Relaxed structures: YAu2Al4Si

In YAu2Al4Si, one Au atom in 8 (5-fold site) was replaced by Cu, In or Pt. All runs used one cell of 32 atoms, in which the atoms and the lattice relaxed.

YAu2Al4Si (P4/nmm), relaxed in PBEsol:
{"group": "P4/nmm", "origin": 2, "cell": {"a": 5.92, "c": 8.327}, "sites": [["Al", "8j", 0.0014, 0.0014, 0.6815], ["Au", "2b", 0.25, 0.75, 0.5], ["Au", "2c", 0.25, 0.25, 0.1471], ["Si", "2c", 0.25, 0.25, 0.8594], ["Y", "2a", 0.25, 0.75, 0]]}

YAu2Al4Si (P4/nmm), relaxed in r2SCAN+D3(BJ)-ATM+SOC:
{"group": "P4/nmm", "origin": 2, "cell": {"a": 5.909, "c": 8.319}, "sites": [["Al", "8j", 0.0005, 0.0005, 0.6799], ["Au", "2b", 0.25, 0.75, 0.5], ["Au", "2c", 0.25, 0.25, 0.1466], ["Si", "2c", 0.25, 0.25, 0.8577], ["Y", "2a", 0.25, 0.75, 0]]}

YAu2Al4Si (P4/nmm), relaxed in HSE06:
{"group": "P4/nmm", "origin": 2, "cell": {"a": 5.936, "c": 8.368}, "sites": [["Al", "8j", 0.0007, 0.0007, 0.3196], ["Au", "2b", 0.25, 0.75, 0.5], ["Au", "2c", 0.25, 0.25, 0.8537], ["Si", "2c", 0.25, 0.25, 0.142], ["Y", "2a", 0.25, 0.75, 0]]}

YAu2Al4Si (P4/nmm), relaxed in HSE12:
{"group": "P4/nmm", "origin": 2, "cell": {"a": 5.928, "c": 8.366}, "sites": [["Al", "8j", 0.0006, 0.0006, 0.3197], ["Au", "2b", 0.25, 0.75, 0.5], ["Au", "2c", 0.25, 0.25, 0.854], ["Si", "2c", 0.25, 0.25, 0.1421], ["Y", "2a", 0.25, 0.75, 0]]}

Cu substituting for Au (5-fold site) in YAu2Al4Si (P4/nmm), 1 in 8, relaxed in r2SCAN:
{"group": "I4mm", "cell": {"a": 8.375, "c": 16.63}, "sites": [["Al", "8d", 0, 0.2432, 0.0934], ["Al", "8d", 0, 0.2486, 0.4097], ["Al", "8d", 0, 0.2493, 0.9098], ["Al", "8d", 0, 0.2518, 0.5901], ["Au", "2a", 0, 0, 0.6764], ["Au", "4b", 0, 0.5, 0.3236], ["Au", "8c", 0.2492, 0.2492, 0.0009], ["Cu", "2a", 0, 0, 0.1786], ["Si", "2a", 0, 0, 0.3168], ["Si", "2a", 0, 0, 0.8212], ["Si", "4b", 0, 0.5, 0.1789], ["Y", "8c", 0.2479, 0.2479, 0.2467]]}

Cu substituting for Au (5-fold site) in YAu2Al4Si (P4/nmm), 1 in 8, relaxed in PBEsol:
{"group": "I4mm", "cell": {"a": 8.349, "c": 16.563}, "sites": [["Al", "8d", 0, 0.2434, 0.094], ["Al", "8d", 0, 0.2478, 0.409], ["Al", "8d", 0, 0.2488, 0.9092], ["Al", "8d", 0, 0.2524, 0.5906], ["Au", "2a", 0, 0, 0.6762], ["Au", "4b", 0, 0.5, 0.3236], ["Au", "8c", 0.2491, 0.2491, 0.0008], ["Cu", "2a", 0, 0, 0.1783], ["Si", "2a", 0, 0, 0.3156], ["Si", "2a", 0, 0, 0.8203], ["Si", "4b", 0, 0.5, 0.1795], ["Y", "8c", 0.2479, 0.2479, 0.2472]]}

Cu substituting for Au (5-fold site) in YAu2Al4Si (P4/nmm), 1 in 8, relaxed in r2SCAN+D3(BJ)-ATM+SOC:
{"group": "I4mm", "cell": {"a": 8.335, "c": 16.551}, "sites": [["Al", "8d", 0, 0.2433, 0.093], ["Al", "8d", 0, 0.2489, 0.4098], ["Al", "8d", 0, 0.2496, 0.9099], ["Al", "8d", 0, 0.2513, 0.5898], ["Au", "2a", 0, 0, 0.6765], ["Au", "4b", 0, 0.5, 0.3234], ["Au", "8c", 0.2492, 0.2492, 0.0007], ["Cu", "2a", 0, 0, 0.1786], ["Si", "2a", 0, 0, 0.3168], ["Si", "2a", 0, 0, 0.8212], ["Si", "4b", 0, 0.5, 0.1788], ["Y", "8c", 0.2481, 0.2481, 0.2473]]}

Cu substituting for Au (5-fold site) in YAu2Al4Si (P4/nmm), 1 in 8, relaxed in HSE06:
{"group": "I4mm", "cell": {"a": 8.375, "c": 16.651}, "sites": [["Al", "8d", 0, 0.2438, 0.0932], ["Al", "8d", 0, 0.2488, 0.4097], ["Al", "8d", 0, 0.2494, 0.9097], ["Al", "8d", 0, 0.2517, 0.59], ["Au", "2a", 0, 0, 0.6766], ["Au", "4b", 0, 0.5, 0.3233], ["Au", "8c", 0.2492, 0.2492, 0.0008], ["Cu", "2a", 0, 0, 0.1789], ["Si", "2a", 0, 0, 0.3172], ["Si", "2a", 0, 0, 0.821], ["Si", "4b", 0, 0.5, 0.1789], ["Y", "8c", 0.2483, 0.2483, 0.2471]]}

Cu substituting for Au (5-fold site) in YAu2Al4Si (P4/nmm), 1 in 8, relaxed in HSE12:
{"group": "I4mm", "cell": {"a": 8.364, "c": 16.648}, "sites": [["Al", "8d", 0, 0.2439, 0.0931], ["Al", "8d", 0, 0.2489, 0.4098], ["Al", "8d", 0, 0.2494, 0.9097], ["Al", "8d", 0, 0.2515, 0.59], ["Au", "2a", 0, 0, 0.6767], ["Au", "4b", 0, 0.5, 0.3231], ["Au", "8c", 0.2491, 0.2491, 0.0008], ["Cu", "2a", 0, 0, 0.1792], ["Si", "2a", 0, 0, 0.3174], ["Si", "2a", 0, 0, 0.821], ["Si", "4b", 0, 0.5, 0.1789], ["Y", "8c", 0.2484, 0.2484, 0.2471]]}

In substituting for Au (5-fold site) in YAu2Al4Si (P4/nmm), 1 in 8, relaxed in r2SCAN:
{"group": "I4mm", "cell": {"a": 8.447, "c": 16.774}, "sites": [["Al", "8d", 0, 0.2477, 0.9089], ["Al", "8d", 0, 0.2494, 0.5902], ["Al", "8d", 0, 0.2532, 0.4114], ["Al", "8d", 0, 0.2656, 0.0861], ["Au", "2a", 0, 0, 0.6757], ["Au", "4b", 0, 0.5, 0.324], ["Au", "8c", 0.2497, 0.2497, 0.9997], ["In", "2a", 0, 0, 0.1784], ["Si", "2a", 0, 0, 0.3296], ["Si", "2a", 0, 0, 0.8208], ["Si", "4b", 0, 0.5, 0.1794], ["Y", "8c", 0.2459, 0.2459, 0.751]]}

In substituting for Au (5-fold site) in YAu2Al4Si (P4/nmm), 1 in 8, relaxed in PBEsol:
{"group": "I4mm", "cell": {"a": 8.419, "c": 16.702}, "sites": [["Al", "8d", 0, 0.2469, 0.9082], ["Al", "8d", 0, 0.2501, 0.5908], ["Al", "8d", 0, 0.2529, 0.4111], ["Al", "8d", 0, 0.2656, 0.0868], ["Au", "2a", 0, 0, 0.6756], ["Au", "4b", 0, 0.5, 0.3242], ["Au", "8c", 0.2496, 0.2496, 0.9998], ["In", "2a", 0, 0, 0.1783], ["Si", "2a", 0, 0, 0.3289], ["Si", "2a", 0, 0, 0.8197], ["Si", "4b", 0, 0.5, 0.1805], ["Y", "8c", 0.2466, 0.2466, 0.7504]]}

In substituting for Au (5-fold site) in YAu2Al4Si (P4/nmm), 1 in 8, relaxed in r2SCAN+D3(BJ)-ATM+SOC:
{"group": "I4mm", "cell": {"a": 8.403, "c": 16.699}, "sites": [["Al", "8d", 0, 0.248, 0.9089], ["Al", "8d", 0, 0.2491, 0.5899], ["Al", "8d", 0, 0.2536, 0.4115], ["Al", "8d", 0, 0.2652, 0.086], ["Au", "2a", 0, 0, 0.6758], ["Au", "4b", 0, 0.5, 0.3238], ["Au", "8c", 0.2496, 0.2496, 0.9997], ["In", "2a", 0, 0, 0.1787], ["Si", "2a", 0, 0, 0.3297], ["Si", "2a", 0, 0, 0.8206], ["Si", "4b", 0, 0.5, 0.1794], ["Y", "8c", 0.246, 0.246, 0.7511]]}

In substituting for Au (5-fold site) in YAu2Al4Si (P4/nmm), 1 in 8, relaxed in HSE06:
{"group": "I4mm", "cell": {"a": 8.45, "c": 16.772}, "sites": [["Al", "8d", 0, 0.2476, 0.9088], ["Al", "8d", 0, 0.2493, 0.5901], ["Al", "8d", 0, 0.2533, 0.4115], ["Al", "8d", 0, 0.2658, 0.086], ["Au", "2a", 0, 0, 0.6757], ["Au", "4b", 0, 0.5, 0.3238], ["Au", "8c", 0.2495, 0.2495, 0.9996], ["In", "2a", 0, 0, 0.1785], ["Si", "2a", 0, 0, 0.3295], ["Si", "2a", 0, 0, 0.8204], ["Si", "4b", 0, 0.5, 0.1794], ["Y", "8c", 0.2458, 0.2458, 0.7514]]}

In substituting for Au (5-fold site) in YAu2Al4Si (P4/nmm), 1 in 8, relaxed in HSE12:
{"group": "I4mm", "cell": {"a": 8.434, "c": 16.775}, "sites": [["Al", "8d", 0, 0.2478, 0.9089], ["Al", "8d", 0, 0.2491, 0.59], ["Al", "8d", 0, 0.2533, 0.4115], ["Al", "8d", 0, 0.2657, 0.0859], ["Au", "2a", 0, 0, 0.6759], ["Au", "4b", 0, 0.5, 0.3236], ["Au", "8c", 0.2495, 0.2495, 0.9996], ["In", "2a", 0, 0, 0.1786], ["Si", "2a", 0, 0, 0.3293], ["Si", "2a", 0, 0, 0.8205], ["Si", "4b", 0, 0.5, 0.1794], ["Y", "8c", 0.2457, 0.2457, 0.7515]]}

Pt substituting for Au (5-fold site) in YAu2Al4Si (P4/nmm), 1 in 8, relaxed in r2SCAN:
{"group": "I4mm", "cell": {"a": 8.391, "c": 16.688}, "sites": [["Al", "8d", 0, 0.2441, 0.0918], ["Al", "8d", 0, 0.2479, 0.4093], ["Al", "8d", 0, 0.2497, 0.9103], ["Al", "8d", 0, 0.2511, 0.5902], ["Au", "2a", 0, 0, 0.6771], ["Au", "4b", 0, 0.5, 0.3229], ["Au", "8c", 0.2498, 0.2498, 0.5001], ["Pt", "2a", 0, 0, 0.1769], ["Si", "2a", 0, 0, 0.3179], ["Si", "2a", 0, 0, 0.8216], ["Si", "4b", 0, 0.5, 0.1781], ["Y", "8c", 0.248, 0.248, 0.2496]]}

Pt substituting for Au (5-fold site) in YAu2Al4Si (P4/nmm), 1 in 8, relaxed in PBEsol:
{"group": "I4mm", "cell": {"a": 8.359, "c": 16.649}, "sites": [["Al", "8d", 0, 0.245, 0.0924], ["Al", "8d", 0, 0.2471, 0.4085], ["Al", "8d", 0, 0.2489, 0.9096], ["Al", "8d", 0, 0.2517, 0.5908], ["Au", "2a", 0, 0, 0.6769], ["Au", "4b", 0, 0.5, 0.3232], ["Au", "8c", 0.2497, 0.2497, 0.5], ["Pt", "2a", 0, 0, 0.1765], ["Si", "2a", 0, 0, 0.3168], ["Si", "2a", 0, 0, 0.8204], ["Si", "4b", 0, 0.5, 0.1792], ["Y", "8c", 0.2482, 0.2482, 0.2499]]}

Pt substituting for Au (5-fold site) in YAu2Al4Si (P4/nmm), 1 in 8, relaxed in r2SCAN+D3(BJ)-ATM+SOC:
{"group": "I4mm", "cell": {"a": 8.345, "c": 16.63}, "sites": [["Al", "8d", 0, 0.244, 0.0916], ["Al", "8d", 0, 0.2485, 0.4094], ["Al", "8d", 0, 0.25, 0.9104], ["Al", "8d", 0, 0.2507, 0.59], ["Au", "2a", 0, 0, 0.6773], ["Au", "4b", 0, 0.5, 0.3227], ["Au", "8c", 0.2497, 0.2497, 0.5], ["Pt", "2a", 0, 0, 0.1772], ["Si", "2a", 0, 0, 0.3182], ["Si", "2a", 0, 0, 0.8216], ["Si", "4b", 0, 0.5, 0.1781], ["Y", "8c", 0.2481, 0.2481, 0.2496]]}

Pt substituting for Au (5-fold site) in YAu2Al4Si (P4/nmm), 1 in 8, relaxed in HSE06:
{"group": "I4mm", "cell": {"a": 8.394, "c": 16.682}, "sites": [["Al", "8d", 0, 0.2437, 0.0919], ["Al", "8d", 0, 0.2478, 0.4092], ["Al", "8d", 0, 0.2497, 0.9103], ["Al", "8d", 0, 0.251, 0.5902], ["Au", "2a", 0, 0, 0.6774], ["Au", "4b", 0, 0.5, 0.3227], ["Au", "8c", 0.2497, 0.2497, 0.5001], ["Pt", "2a", 0, 0, 0.1769], ["Si", "2a", 0, 0, 0.3176], ["Si", "2a", 0, 0, 0.8216], ["Si", "4b", 0, 0.5, 0.1781], ["Y", "8c", 0.248, 0.248, 0.2496]]}

Pt substituting for Au (5-fold site) in YAu2Al4Si (P4/nmm), 1 in 8, relaxed in HSE12:
{"group": "I4mm", "cell": {"a": 8.383, "c": 16.674}, "sites": [["Al", "8d", 0, 0.2436, 0.0919], ["Al", "8d", 0, 0.248, 0.4093], ["Al", "8d", 0, 0.2498, 0.9104], ["Al", "8d", 0, 0.251, 0.5901], ["Au", "2a", 0, 0, 0.6776], ["Au", "4b", 0, 0.5, 0.3225], ["Au", "8c", 0.2497, 0.2497, 0.5001], ["Pt", "2a", 0, 0, 0.1771], ["Si", "2a", 0, 0, 0.3177], ["Si", "2a", 0, 0, 0.8217], ["Si", "4b", 0, 0.5, 0.178], ["Y", "8c", 0.2479, 0.2479, 0.2495]]}
